Relaxed point defects in MgSiAsP (I212121)

Each is one defect in a periodic cell, named by the atoms that it adds and removes. Nearby atoms may have rearranged, and its site needn't be the most stable one. Unless it was free, the lattice is the bulk crystal's, which may come from another functional.

One P vacancy (As12Mg12P11Si12, charge -3), relaxed in r2SCAN:
47
Lattice="-2.8903 -8.781 -5.2174 2.8903 -8.781 5.2174 -11.5613 0 0" pbc="T T T"
Si -11.517 -10.155 -3.961
Si -5.758 -10.219 -3.96
Mg -8.667 -7.322 -3.961
As -12.839 -8.591 -2.754
As -4.516 -5.863 -2.653
As -4.496 -11.699 -2.616
As -7.05 -8.828 -2.568
As -10.45 -11.809 -2.546
As -10.154 -5.848 -2.44
Mg -2.792 -10.208 -1.303
Si -11.519 -7.319 -1.257
Si -5.767 -7.338 -1.251
Mg -2.869 -4.355 -1.298
Si -5.77 -13.147 -1.245
Mg -8.71 -10.4 -1.231
Si -11.576 -13.607 -1.139
Mg -8.619 -4.331 -1.068
Mg -8.79 -15.709 -0.903
P -1.424 -12.064 -0.073
P -4.332 -14.377 -0.004
P -10.115 -8.601 -0.01
P -4.326 -8.568 -0.006
P -7.193 -6.145 0.032
P -1.471 -6.142 -0.034
P -4.338 -2.641 -0.005
P -10.109 -2.539 -0.001
P -7.225 -12.039 0.064
P -1.428 -0.191 0.076
Mg 0.089 -15.741 0.891
Si -8.627 -13.573 1.139
Mg -0.036 -4.332 1.069
Si -2.889 -13.154 1.239
Mg 0.04 -10.399 1.204
Si -8.714 -7.323 1.243
Si -2.896 -7.338 1.25
Mg -5.854 -10.197 1.301
Mg -5.803 -4.351 1.298
As -10.064 -5.854 2.437
As -9.792 -11.811 2.531
As -4.162 -11.701 2.609
As -1.608 -8.829 2.557
As -7.392 -8.594 2.741
As -4.15 -5.856 2.651
Si -8.698 -10.174 3.945
Si -2.911 -10.208 3.949
Mg 0.004 -7.321 3.951
P -4.357 -8.944 5.108

One As vacancy (As11Mg12P12Si12, charge +3), relaxed in r2SCAN:
47
Lattice="-2.8903 -8.781 -5.2174 2.8903 -8.781 5.2174 -11.5613 0 0" pbc="T T T"
Mg -3.055 -7.137 -4.06
Mg -8.616 -7.383 -4.005
Si -5.758 -10.237 -3.938
As -4.558 -11.799 -2.67
As -10.353 -5.911 -2.707
As -6.983 -8.761 -2.592
As -4.561 -5.762 -2.567
As -10.354 -11.651 -2.526
Si -11.603 -13.211 -1.263
Si -5.807 -13.214 -1.264
Si -5.767 -7.278 -1.252
Mg -8.606 -4.475 -1.329
Mg -8.622 -10.185 -1.231
Mg -2.938 -4.261 -1.238
Mg -3.078 -10.449 -1.117
Si -11.319 -6.933 -0.922
P -4.269 -8.5 -0.074
P -1.589 -6.151 -0.119
P -10.109 -14.374 0.004
P -4.351 -14.366 0.016
P -7.244 -11.977 -0.036
P -1.421 -11.962 0.007
P -10.103 -8.482 0.048
P -7.21 -6.107 0.03
P -10.177 -2.742 -0.05
P -4.357 -2.601 0.032
P -7.259 -0.289 -0.014
P -1.34 -0.293 0.081
Si -8.459 -1.865 0.928
Mg -5.783 -10.229 1.136
Si -8.7 -13.115 1.242
Mg -0.023 -10.225 1.239
Mg -0.027 -4.484 1.209
Mg -5.759 -4.363 1.243
Si -2.92 -13.137 1.252
Si -2.895 -7.357 1.31
Si -8.623 -7.303 1.308
As -9.931 -11.667 2.597
As -4.165 -11.657 2.566
As -7.359 -8.787 2.579
As -9.943 -5.893 2.625
As -4.164 -5.884 2.607
As -1.603 -8.76 2.651
Si -8.645 -10.215 3.893
Si -2.886 -10.239 3.921
Mg -5.798 -7.317 3.98
Mg 0.024 -7.342 4.092

One As vacancy (As11Mg12P12Si12, charge -3), loosely relaxed in r2SCAN:
47
Lattice="-2.8903 -8.781 -5.2174 2.8903 -8.781 5.2174 -11.5613 0 0" pbc="T T T"
Mg -8.78 -7.382 -4.03
Si -5.721 -10.261 -3.92
Si -12.252 -9.987 -3.891
Mg -2.25 -7.704 -3.743
As -10.529 -11.559 -2.688
As -4.384 -5.975 -2.722
As -7.028 -8.778 -2.617
As -10.369 -5.867 -2.594
As -4.492 -11.664 -2.49
Mg -2.485 -10.114 -1.612
Si -11.888 -7.321 -1.366
Si -11.523 -13.152 -1.265
Mg -8.764 -10.251 -1.284
Si -5.705 -7.321 -1.292
Mg -8.645 -4.424 -1.268
Si -5.799 -13.179 -1.243
Mg -2.908 -4.425 -1.219
P -10.17 -2.721 -0.158
P -1.471 -11.965 -0.069
P -4.167 -8.539 -0.102
P -10.207 -8.447 -0.132
P -10.114 -14.381 0.038
P -7.231 -11.937 0.001
P -7.168 -6.123 -0.009
P -4.282 -2.675 0.034
P -4.35 -14.373 0.055
P -1.449 -6.004 0.144
P -7.318 -0.383 0.071
P -1.286 -0.265 0.127
Mg -0.032 -10.199 1.125
Mg -5.663 -10.243 1.167
Si -8.712 -7.321 1.188
Si -8.666 -13.158 1.25
Si -2.826 -13.182 1.264
Si -2.892 -7.267 1.305
Mg -5.859 -4.294 1.309
Mg 0.026 -4.301 1.275
As -10.019 -11.699 2.535
As -7.44 -8.807 2.515
As -4.059 -11.714 2.647
As -1.588 -8.745 2.634
As -9.92 -5.858 2.615
As -4.244 -5.878 2.678
Si -8.71 -10.278 3.886
Si -2.856 -10.2 4.037
Mg -5.846 -7.455 4.109
Mg 0.084 -7.33 4.111

One As vacancy (As11Mg12P12Si12, charge +1), loosely relaxed in r2SCAN:
47
Lattice="-2.8903 -8.781 -5.2174 2.8903 -8.781 5.2174 -11.5613 0 0" pbc="T T T"
Mg -8.658 -7.297 -3.979
Si -11.587 -10.267 -3.929
Si -5.751 -10.225 -3.946
Mg -2.799 -7.304 -3.838
As -4.511 -11.747 -2.66
As -10.343 -11.7 -2.555
As -7.018 -8.776 -2.602
As -10.358 -5.875 -2.605
As -4.528 -5.804 -2.612
Mg -2.794 -10.265 -1.39
Si -11.595 -13.218 -1.253
Si -5.774 -13.197 -1.279
Si -11.622 -7.374 -1.317
Si -5.762 -7.304 -1.285
Mg -8.654 -10.249 -1.205
Mg -8.658 -4.419 -1.208
Mg -2.924 -4.354 -1.187
P -4.245 -8.545 -0.127
P -1.496 -6.17 -0.062
P -10.111 -14.394 0.026
P -4.326 -14.352 0.013
P -7.218 -11.997 -0.021
P -1.429 -11.939 -0.024
P -10.159 -8.549 -0.036
P -7.21 -6.134 0.005
P -10.138 -2.654 0.012
P -4.35 -2.597 0.018
P -7.285 -0.216 0.063
P -1.337 -0.235 0.094
Mg -5.737 -10.254 1.132
Mg -0.012 -4.457 1.14
Si -8.687 -7.333 1.224
Si -2.891 -7.343 1.245
Mg -5.794 -4.351 1.205
Si -8.673 -13.157 1.26
Si -2.904 -13.113 1.252
Mg -0.017 -10.233 1.274
As -7.403 -8.799 2.538
As -9.932 -11.701 2.634
As -4.169 -11.684 2.638
As -9.951 -5.882 2.579
As -4.152 -5.843 2.555
As -1.653 -8.75 2.671
Si -8.652 -10.226 3.939
Mg -5.792 -7.303 3.941
Si -2.938 -10.209 3.991
Mg 0.041 -7.316 4.073

One As vacancy (As11Mg12P12Si12, charge -1), loosely relaxed in r2SCAN:
47
Lattice="-2.8903 -8.781 -5.2174 2.8903 -8.781 5.2174 -11.5613 0 0" pbc="T T T"
Si -11.899 -10.104 -4.061
Mg -8.746 -7.376 -4.014
Si -5.724 -10.238 -3.91
Mg -2.454 -7.626 -3.875
As -4.394 -5.947 -2.697
As -10.473 -11.565 -2.646
As -7.034 -8.774 -2.601
As -10.524 -6.068 -2.63
As -4.399 -11.567 -2.481
Mg -2.445 -9.879 -1.381
Mg -8.743 -4.568 -1.372
Si -11.577 -13.158 -1.293
Si -5.735 -7.297 -1.285
Si -5.724 -13.114 -1.225
Mg -8.727 -10.247 -1.21
Si -11.923 -7.496 -1.183
Mg -2.913 -4.417 -1.19
P -10.12 -2.775 -0.189
P -1.45 -11.927 -0.069
P -10.13 -14.392 -0.02
P -7.225 -11.975 0.034
P -10.171 -8.49 -0.029
P -4.234 -8.483 -0.042
P -7.201 -6.108 -0.012
P -4.306 -2.64 0.031
P -7.299 -0.304 -0.031
P -4.34 -14.372 0.055
P -1.461 -6.034 0.149
P -1.333 -0.287 0.061
Si -2.82 -13.177 1.243
Mg -5.689 -10.252 1.193
Mg -0.01 -10.216 1.217
Si -8.689 -7.316 1.226
Mg -5.877 -4.278 1.242
Si -8.69 -13.224 1.254
Si -2.916 -7.232 1.332
Mg 0.014 -4.314 1.264
As -4.105 -11.782 2.632
As -9.985 -11.742 2.562
As -7.419 -8.795 2.558
As -9.942 -5.861 2.602
As -4.171 -5.731 2.637
As -1.652 -8.752 2.66
Si -8.69 -10.308 3.885
Si -2.903 -10.26 3.98
Mg -5.765 -7.309 3.955
Mg 0.055 -7.333 4.079

One As vacancy (As11Mg12P12Si12, charge +2, atomic moments summing to 0.4 μB), loosely relaxed in r2SCAN:
47
Lattice="-2.8903 -8.781 -5.2174 2.8903 -8.781 5.2174 -11.5613 0 0" pbc="T T T"
Si -11.589 -10.364 -4.039
Mg -8.622 -7.382 -4.017
Mg -2.961 -7.223 -4.011
Si -5.768 -10.248 -3.948
As -4.547 -11.794 -2.677
As -10.329 -5.894 -2.687
As -10.354 -11.68 -2.559
As -6.998 -8.787 -2.587
As -4.544 -5.796 -2.602
Si -11.585 -13.2 -1.262
Si -5.798 -13.218 -1.277
Mg -2.96 -10.392 -1.258
Si -5.76 -7.3 -1.271
Mg -8.606 -4.445 -1.278
Mg -8.665 -10.232 -1.235
Mg -2.946 -4.287 -1.247
Si -11.339 -6.98 -0.966
P -4.243 -8.525 -0.105
P -1.566 -6.14 -0.092
P -10.135 -2.742 -0.079
P -10.103 -14.385 0.005
P -4.343 -14.363 0.013
P -7.234 -11.991 -0.037
P -1.428 -11.96 -0.006
P -10.11 -8.495 0.047
P -7.199 -6.127 0.014
P -4.365 -2.613 0.018
P -7.278 -0.267 0.034
P -1.353 -0.292 0.071
Mg -5.761 -10.243 1.129
Si -8.693 -13.129 1.243
Mg -5.795 -4.353 1.23
Mg 0.004 -4.443 1.171
Si -2.915 -13.129 1.25
Mg -0.038 -10.227 1.251
Si -2.892 -7.361 1.298
Si -8.621 -7.308 1.302
As -9.934 -11.677 2.592
As -4.165 -11.669 2.591
As -7.372 -8.804 2.58
As -9.939 -5.882 2.612
As -4.168 -5.869 2.573
As -1.626 -8.762 2.675
Si -8.643 -10.249 3.922
Si -2.931 -10.227 3.966
Mg -5.775 -7.326 3.976
Mg 0.039 -7.329 4.082

One As vacancy (As11Mg12P12Si12, charge -2, atomic moments summing to 0.3 μB), loosely relaxed in r2SCAN:
47
Lattice="-2.8903 -8.781 -5.2174 2.8903 -8.781 5.2174 -11.5613 0 0" pbc="T T T"
Si -12.043 -10.053 -3.969
Mg -8.769 -7.366 -4.021
Si -5.719 -10.246 -3.914
Mg -2.265 -7.729 -3.721
As -10.503 -11.576 -2.666
As -4.388 -5.964 -2.715
As -7.036 -8.773 -2.619
As -10.424 -5.924 -2.612
As -4.471 -11.637 -2.486
Mg -2.507 -10.051 -1.525
Si -11.547 -13.169 -1.264
Mg -8.759 -10.235 -1.257
Si -11.911 -7.355 -1.313
Si -5.718 -7.312 -1.297
Mg -8.677 -4.485 -1.312
Si -5.78 -13.158 -1.236
Mg -2.917 -4.413 -1.214
P -10.137 -2.75 -0.164
P -1.457 -11.948 -0.064
P -10.218 -8.455 -0.102
P -4.191 -8.512 -0.082
P -10.124 -14.406 0.031
P -7.239 -11.946 0.001
P -7.184 -6.126 -0.009
P -4.296 -2.647 0.031
P -7.32 -0.344 0.032
P -4.348 -14.37 0.052
P -1.457 -6 0.147
P -1.283 -0.269 0.119
Si -8.678 -13.179 1.243
Mg -5.677 -10.247 1.161
Mg -0.025 -10.198 1.177
Si -8.715 -7.325 1.198
Si -2.825 -13.18 1.254
Si -2.898 -7.25 1.312
Mg -5.865 -4.29 1.27
Mg 0.021 -4.306 1.278
As -10 -11.711 2.547
As -7.436 -8.809 2.522
As -4.087 -11.741 2.632
As -9.931 -5.862 2.612
As -1.619 -8.739 2.661
As -4.218 -5.819 2.65
Si -8.696 -10.292 3.894
Si -2.888 -10.227 4.005
Mg -5.814 -7.384 4.018
Mg 0.084 -7.332 4.117

One Mg vacancy (As12Mg11P12Si12, charge -2), relaxed in r2SCAN:
47
Lattice="-2.8903 -8.781 -5.2174 2.8903 -8.781 5.2174 -11.5613 0 0" pbc="T T T"
Si -5.764 -10.288 -4.028
Mg -8.67 -7.324 -3.987
Si -11.58 -10.219 -3.926
As -12.895 -8.634 -2.816
As -4.446 -5.998 -2.829
As -10.313 -11.718 -2.617
As -4.548 -11.741 -2.624
As -7.016 -8.821 -2.636
As -10.329 -5.836 -2.622
Mg -2.861 -10.168 -1.374
Mg -2.927 -4.487 -1.369
Si -5.792 -13.189 -1.259
Si -11.6 -7.359 -1.322
Si -5.748 -7.282 -1.341
Si -11.528 -13.161 -1.207
Mg -8.674 -10.248 -1.235
Mg -8.66 -4.394 -1.24
P -4.333 -14.356 0.014
P -7.202 -11.947 -0.002
P -1.484 -11.93 -0.046
P -10.123 -8.51 -0.016
P -4.32 -8.505 -0.036
P -7.222 -6.142 -0.028
P -1.451 -6.122 -0.021
P -10.096 -2.673 -0.006
P -4.341 -2.73 -0.043
P -7.219 -0.283 0.004
P -10.201 -14.373 0.124
P -1.363 -0.269 0.14
Si -8.69 -13.156 1.207
Mg -5.766 -10.209 1.211
Mg -0.012 -10.243 1.22
Mg -5.788 -4.425 1.226
Mg 0.007 -4.411 1.21
Si -2.857 -13.177 1.278
Si -8.671 -7.319 1.269
Si -2.887 -7.317 1.265
As -9.909 -11.701 2.603
As -4.138 -11.689 2.592
As -7.432 -8.795 2.631
As -9.911 -5.844 2.635
As -1.602 -8.745 2.658
As -4.186 -5.904 2.658
Si -8.714 -10.243 4.01
Si -2.88 -10.25 3.957
Mg -5.896 -7.316 4.143
Mg 0.114 -7.335 4.145

One Mg vacancy (As12Mg11P12Si12, charge -1, atomic moments summing to 0.5 μB), relaxed in r2SCAN:
47
Lattice="-2.8903 -8.781 -5.2174 2.8903 -8.781 5.2174 -11.5613 0 0" pbc="T T T"
Si -5.776 -10.294 -4.021
Mg -8.669 -7.322 -3.996
Si -11.578 -10.231 -3.916
As -12.903 -8.638 -2.819
As -4.432 -5.932 -2.803
As -10.301 -11.72 -2.604
As -4.549 -11.739 -2.625
As -7.02 -8.818 -2.647
As -10.323 -5.84 -2.612
Mg -2.872 -10.17 -1.372
Si -5.733 -7.313 -1.36
Si -5.804 -13.19 -1.263
Si -11.603 -7.357 -1.322
Mg -2.892 -4.469 -1.315
Si -11.556 -13.155 -1.218
Mg -8.675 -10.235 -1.23
Mg -8.664 -4.397 -1.229
P -7.205 -6.149 -0.055
P -4.334 -14.357 -0.007
P -7.223 -11.96 -0.006
P -1.48 -11.918 -0.045
P -10.123 -8.504 -0.017
P -4.323 -8.517 -0.039
P -1.448 -6.136 -0.006
P -10.098 -2.67 0.006
P -4.344 -2.734 -0.042
P -7.211 -0.301 0.02
P -10.18 -14.355 0.108
P -1.396 -0.255 0.115
Si -2.87 -13.164 1.243
Mg -5.769 -10.226 1.206
Mg -0.004 -10.233 1.224
Mg -5.792 -4.431 1.221
Mg 0 -4.412 1.209
Si -8.683 -13.144 1.254
Si -8.652 -7.321 1.256
Si -2.898 -7.325 1.27
As -9.918 -11.684 2.632
As -4.14 -11.707 2.597
As -7.416 -8.795 2.627
As -9.902 -5.844 2.613
As -1.614 -8.755 2.651
As -4.199 -5.906 2.664
Si -2.88 -10.258 3.953
Si -8.688 -10.229 4.02
Mg 0.093 -7.325 4.094
Mg -5.882 -7.355 4.155

One Si vacancy (As12Mg12P12Si11, charge -4), relaxed in r2SCAN:
47
Lattice="-2.8903 -8.781 -5.2174 2.8903 -8.781 5.2174 -11.5613 0 0" pbc="T T T"
Si -11.562 -10.253 -3.968
Si -5.801 -10.279 -3.969
Mg -2.893 -7.331 -3.946
As -7.137 -8.735 -2.795
As -10.197 -5.893 -2.797
As -10.313 -11.741 -2.618
As -4.521 -11.661 -2.569
As -12.755 -8.763 -2.576
As -4.579 -5.893 -2.582
Si -5.894 -13.113 -1.262
Mg -8.661 -10.209 -1.272
Si -5.836 -7.457 -1.26
Si -11.501 -7.177 -1.27
Mg -8.676 -4.423 -1.273
Si -11.584 -13.157 -1.223
Mg -2.977 -10.076 -1.103
Mg -2.812 -4.577 -1.113
P -4.286 -14.277 -0.105
P -7.249 -0.374 -0.089
P -10.128 -14.35 0.038
P -1.434 -11.907 0.018
P -10.099 -8.509 -0.016
P -1.349 -6.222 0.043
P -7.239 -6.122 -0.016
P -10.129 -2.694 0.005
P -1.462 -0.257 0.004
P -7.225 -11.838 0.084
P -4.418 -8.409 0.067
P -4.323 -2.814 0.078
Mg -5.773 -16.094 0.862
Si -2.867 -13.174 1.245
Mg -5.713 -10.141 1.247
Mg -0.074 -4.443 1.186
Si -8.649 -13.124 1.26
Si -8.67 -7.309 1.257
Mg -0.064 -10.143 1.361
Mg -5.693 -4.563 1.396
As -9.948 -11.718 2.639
As -4.103 -11.733 2.625
As -1.847 -8.762 2.552
As -9.943 -5.857 2.635
As -3.927 -5.923 2.628
As -7.421 -8.737 2.679
Mg -0.123 -7.417 3.869
Si -2.744 -10.308 3.954
Si -8.686 -10.244 3.982
Mg -5.677 -7.217 3.952

One Si vacancy (As12Mg12P12Si11, charge -3, atomic moments summing to 0.5 μB), relaxed in r2SCAN:
47
Lattice="-2.8903 -8.781 -5.2174 2.8903 -8.781 5.2174 -11.5613 0 0" pbc="T T T"
Mg -8.66 -7.305 -4.286
Si -5.801 -10.288 -3.964
Si -11.583 -10.286 -3.94
Mg -2.89 -7.344 -3.927
As -7.121 -8.746 -2.776
As -10.213 -5.867 -2.776
As -10.283 -11.776 -2.637
As -4.512 -11.711 -2.606
As -12.754 -8.78 -2.557
As -4.569 -5.885 -2.575
Si -5.805 -13.177 -1.251
Mg -8.682 -10.209 -1.281
Si -5.817 -7.465 -1.258
Si -11.52 -7.163 -1.271
Mg -8.658 -4.411 -1.27
Si -11.574 -13.15 -1.226
Mg -2.779 -4.538 -1.185
Mg -3 -10.106 -1.145
P -10.135 -14.366 0.027
P -4.254 -14.277 -0.023
P -7.242 -11.916 -0.008
P -1.431 -11.882 0.019
P -10.107 -8.48 -0.021
P -1.383 -6.203 0.023
P -7.226 -6.133 -0.023
P -4.311 -2.777 0.019
P -10.13 -2.699 -0.011
P -7.272 -0.355 -0.005
P -1.452 -0.279 0.014
P -4.407 -8.434 0.06
Mg -0.049 -4.462 1.145
Si -8.666 -13.134 1.243
Mg -5.752 -10.18 1.161
Si -2.838 -13.132 1.284
Mg -0.123 -10.042 1.309
Si -8.664 -7.301 1.265
Mg -5.634 -4.601 1.313
As -9.972 -11.661 2.571
As -4.12 -11.686 2.616
As -7.417 -8.769 2.642
As -9.941 -5.849 2.64
As -1.898 -8.584 2.662
As -3.898 -6.069 2.689
Si -8.685 -10.251 3.961
Si -2.831 -10.25 3.994
Mg -0.056 -7.359 3.983
Mg -5.734 -7.301 4.009

One interstitial P atom (As12Mg12P13Si12, charge +1), loosely relaxed in r2SCAN:
49
Lattice="-2.8903 -8.781 -5.2174 2.8903 -8.781 5.2174 -11.5613 0 0" pbc="T T T"
Mg -8.717 -7.336 -4.098
Si -5.751 -10.182 -4.041
Mg -2.954 -7.269 -4.036
Si -11.643 -10.188 -3.941
As -4.546 -11.71 -2.718
As -7.063 -8.779 -2.662
As -12.875 -8.663 -2.666
As -4.576 -5.868 -2.641
As -10.199 -5.847 -2.58
As -10.54 -11.356 -2.256
Si -5.762 -13.177 -1.366
Mg -2.824 -10.319 -1.345
Si -5.708 -7.407 -1.319
Si -11.557 -7.281 -1.309
Si -11.549 -13.187 -1.202
Mg -2.938 -4.45 -1.247
Mg -8.605 -4.402 -1.057
Mg -8.637 -10.063 -1.024
P -7.273 -12.042 -0.153
P -4.36 -14.41 -0.099
P -4.295 -8.64 -0.086
P -4.283 -2.611 -0.077
P -1.41 -0.243 -0.069
P -10.102 -14.39 0.045
P -1.513 -12.048 -0.005
P -1.46 -6.131 -0.041
P -10.147 -2.687 0.049
P -7.267 -0.317 -0.02
P -10.186 -8.452 0.056
P -7.11 -6.266 0.09
Mg -5.766 -10.361 1.117
Mg 0.033 -10.371 1.107
Si -2.79 -7.499 1.123
Si -2.97 -13.22 1.234
Mg -0.001 -4.455 1.221
Si -8.624 -13.221 1.265
Si -8.683 -7.405 1.315
Mg -5.568 -3.414 1.839
P -6.132 -5.748 1.998
As -7.443 -8.97 2.536
As -1.575 -8.908 2.542
As -9.935 -11.802 2.586
As -4.208 -11.775 2.609
As -9.838 -5.839 2.6
As -3.948 -6.255 2.738
Si -8.701 -10.332 3.933
Si -2.936 -10.269 3.894
Mg 0.016 -7.338 3.886
Mg -5.964 -7.464 4.001

One interstitial P atom (As12Mg12P13Si12, charge +3), loosely relaxed in r2SCAN:
49
Lattice="-2.8903 -8.781 -5.2174 2.8903 -8.781 5.2174 -11.5613 0 0" pbc="T T T"
P -4.278 -8.937 -5.09
Si -11.501 -10.352 -4.017
Mg -8.688 -7.318 -4.016
Si -5.742 -10.146 -3.906
Mg -2.832 -7.355 -3.706
As -4.576 -11.737 -2.664
As -10.222 -11.917 -2.613
As -7.102 -8.761 -2.576
As -10.317 -5.91 -2.61
As -12.679 -8.974 -2.53
As -4.611 -5.802 -2.457
Si -5.837 -13.089 -1.258
Mg -2.909 -10.352 -1.26
Si -11.537 -7.38 -1.253
Mg -2.759 -4.293 -1.278
Mg -8.638 -10.305 -1.193
Si -5.794 -7.404 -1.204
Mg -8.833 -4.387 -1.214
Si -11.62 -13.265 -1.147
Mg -5.76 -4.259 -0.407
P -1.482 -6.148 -0.108
P -4.188 -2.444 -0.121
P -4.404 -14.362 -0.027
P -10.139 -8.592 0.017
P -4.35 -8.607 -0.008
P -7.223 -0.293 0.017
P -7.234 -11.971 0.07
P -1.486 -11.992 0.054
P -10.168 -2.689 0.055
P -10.186 -14.362 0.223
P -7.309 -6.235 0.154
Si -2.921 -7.326 1.132
Mg -0.06 -4.458 1.207
Si -2.957 -13.193 1.257
Mg -5.817 -10.266 1.331
Mg -0.077 -10.241 1.275
Si -8.671 -13.136 1.35
Si -8.815 -7.452 1.414
P -6.45 -5.348 2.07
As -9.88 -11.594 2.624
As -1.667 -8.636 2.591
As -9.987 -5.867 2.646
As -4.126 -11.735 2.728
As -7.403 -8.769 2.713
As -4.192 -5.966 2.659
Si -2.855 -10.111 3.918
Si -8.677 -10.188 4.058
Mg 0.002 -7.317 4.083
Mg -5.902 -7.325 4.223

One interstitial P atom (As12Mg12P13Si12, charge -1), loosely relaxed in r2SCAN:
49
Lattice="-2.8903 -8.781 -5.2174 2.8903 -8.781 5.2174 -11.5613 0 0" pbc="T T T"
P -9.995 -9 -5.047
Mg -2.8 -7.364 -4.284
Si -11.507 -10.2 -3.887
Mg -8.567 -7.245 -3.578
As -6.706 -8.983 -3.055
As -4.361 -5.904 -2.852
As -4.396 -11.872 -2.588
As -12.839 -8.713 -2.648
As -10.389 -5.773 -2.581
As -10.27 -11.517 -2.392
Si -5.436 -7.575 -1.624
Mg -2.836 -4.473 -1.368
Mg -2.806 -10.281 -1.274
Si -5.781 -13.163 -1.211
Si -11.56 -13.083 -1.159
Si -11.635 -7.256 -1.222
Mg -8.702 -4.374 -1.216
Mg -8.467 -9.774 -1.12
P -7.473 -7.18 -1.034
Mg -3.075 -16.227 -0.598
P -10.023 -14.303 -0.073
P -7.215 -11.853 -0.054
P -4.317 -2.852 -0.097
P -1.35 -0.467 -0.07
P -4.173 -8.564 -0.016
P -1.455 -6.053 0.05
P -1.422 -11.893 0.125
P -10.036 -2.66 0.065
P -4.455 -14.273 0.221
P -10.255 -8.409 0.155
P -7.678 -5.77 0.571
Si -2.686 -1.821 1.075
Si -8.643 -13.094 1.202
Mg -5.732 -10.185 1.212
Si -2.888 -13.114 1.323
Si -2.842 -7.289 1.319
Mg 0.178 -4.513 1.286
Mg -0.028 -10.17 1.375
Mg -5.799 -4.269 1.437
Si -8.96 -7.215 1.633
As -9.871 -11.686 2.582
As -7.398 -8.735 2.632
As -4.135 -11.671 2.702
As -4.148 -5.854 2.653
As -1.606 -8.693 2.78
As 1.407 -5.887 3.124
Si -8.535 -10.311 3.919
Si -2.858 -10.224 4.048
Mg -5.689 -7.359 4.065

One interstitial P atom (As12Mg12P13Si12, charge -3), loosely relaxed in r2SCAN:
49
Lattice="-2.8903 -8.781 -5.2174 2.8903 -8.781 5.2174 -11.5613 0 0" pbc="T T T"
Si -11.658 -10.5 -4.014
Si -5.823 -10.179 -3.879
Mg -2.843 -7.25 -3.771
As -10.067 -5.906 -3.086
As -7.233 -8.634 -2.802
As -12.701 -8.888 -2.73
As -10.321 -11.821 -2.606
As -4.587 -5.79 -2.569
As -4.543 -11.58 -2.529
Si -11.193 -7.407 -1.664
Si -5.927 -7.291 -1.355
Mg -8.676 -10.229 -1.312
Mg -8.743 -4.468 -1.338
Si -11.633 -13.157 -1.215
Mg -2.85 -10.137 -1.182
Si -5.826 -12.921 -1.08
Mg -2.94 -4.412 -1.05
P -1.166 -6.146 -0.83
P -4.472 -8.487 -0.185
P -4.207 -14.168 -0.114
P -10.046 -8.508 -0.03
P -7.255 -6.071 0.018
P -10.287 -2.865 -0.027
P -7.364 -0.524 -0.014
P -10.177 -14.283 0.092
P -1.421 -11.871 0.057
P -1.407 -0.226 0.131
P -7.243 -11.719 0.176
P -4.359 -2.737 0.202
Mg -5.699 -16.167 0.404
Si -2.331 -7.763 0.44
Mg -0.374 -4.62 1.196
Si -2.867 -13.09 1.266
Si -8.723 -13.034 1.312
Mg -0.316 -9.839 1.253
Si -8.67 -7.279 1.284
Mg -5.681 -10.046 1.377
P -2.661 -5.814 1.383
Mg -5.689 -4.565 1.389
As -10.098 -11.562 2.602
As -10.011 -5.83 2.59
As -4.137 -11.713 2.652
As -7.442 -8.696 2.747
As -1.898 -8.651 3.03
As -4.204 -5.785 3.099
Si -8.74 -10.247 4
Mg 0.049 -7.348 4.044
Si -2.861 -10.385 4.114
Mg -5.871 -7.372 4.323

One interstitial P atom (As12Mg12P13Si12, charge +2, atomic moments summing to 0.5 μB), loosely relaxed in r2SCAN:
49
Lattice="-2.8903 -8.781 -5.2174 2.8903 -8.781 5.2174 -11.5613 0 0" pbc="T T T"
Si -5.755 -10.174 -4.06
Mg -8.708 -7.344 -4.075
Si -11.602 -10.228 -3.979
Mg -2.929 -7.324 -3.978
Mg -7.996 -12.218 -3.052
As -4.561 -11.741 -2.74
As -7.067 -8.786 -2.653
As -12.815 -8.751 -2.637
As -4.564 -5.861 -2.649
As -10.214 -5.844 -2.592
As -10.42 -11.53 -2.426
Mg -2.853 -10.336 -1.352
Si -5.744 -13.19 -1.332
Si -5.712 -7.386 -1.329
Si -11.566 -7.281 -1.317
Si -11.563 -13.197 -1.199
Mg -2.945 -4.418 -1.245
Mg -8.709 -10.04 -1.052
Mg -8.616 -4.379 -1.093
P -7.307 -12.053 -0.198
P -4.348 -14.415 -0.084
P -4.308 -8.635 -0.115
P -1.482 -6.136 -0.065
P -1.398 -0.238 -0.068
P -1.495 -12.016 -0.012
P -10.149 -2.684 0.032
P -4.312 -2.619 -0.04
P -7.255 -0.311 -0.025
P -10.13 -14.406 0.063
P -10.222 -8.451 0.066
P -7.139 -6.24 0.071
Mg -5.777 -10.35 1.081
Si -2.823 -7.493 1.097
Si -2.946 -13.203 1.229
Mg -0.022 -10.324 1.193
Mg -0.004 -4.468 1.182
Si -8.654 -13.224 1.262
Si -8.7 -7.401 1.307
P -6.275 -5.682 2.02
As -7.43 -8.947 2.517
As -9.937 -11.777 2.58
As -4.213 -11.762 2.576
As -1.634 -8.85 2.59
As -4.039 -6.19 2.65
As -9.859 -5.838 2.592
Si -8.69 -10.317 3.924
Si -2.954 -10.283 3.904
Mg 0.026 -7.338 3.899
Mg -5.96 -7.467 4.042
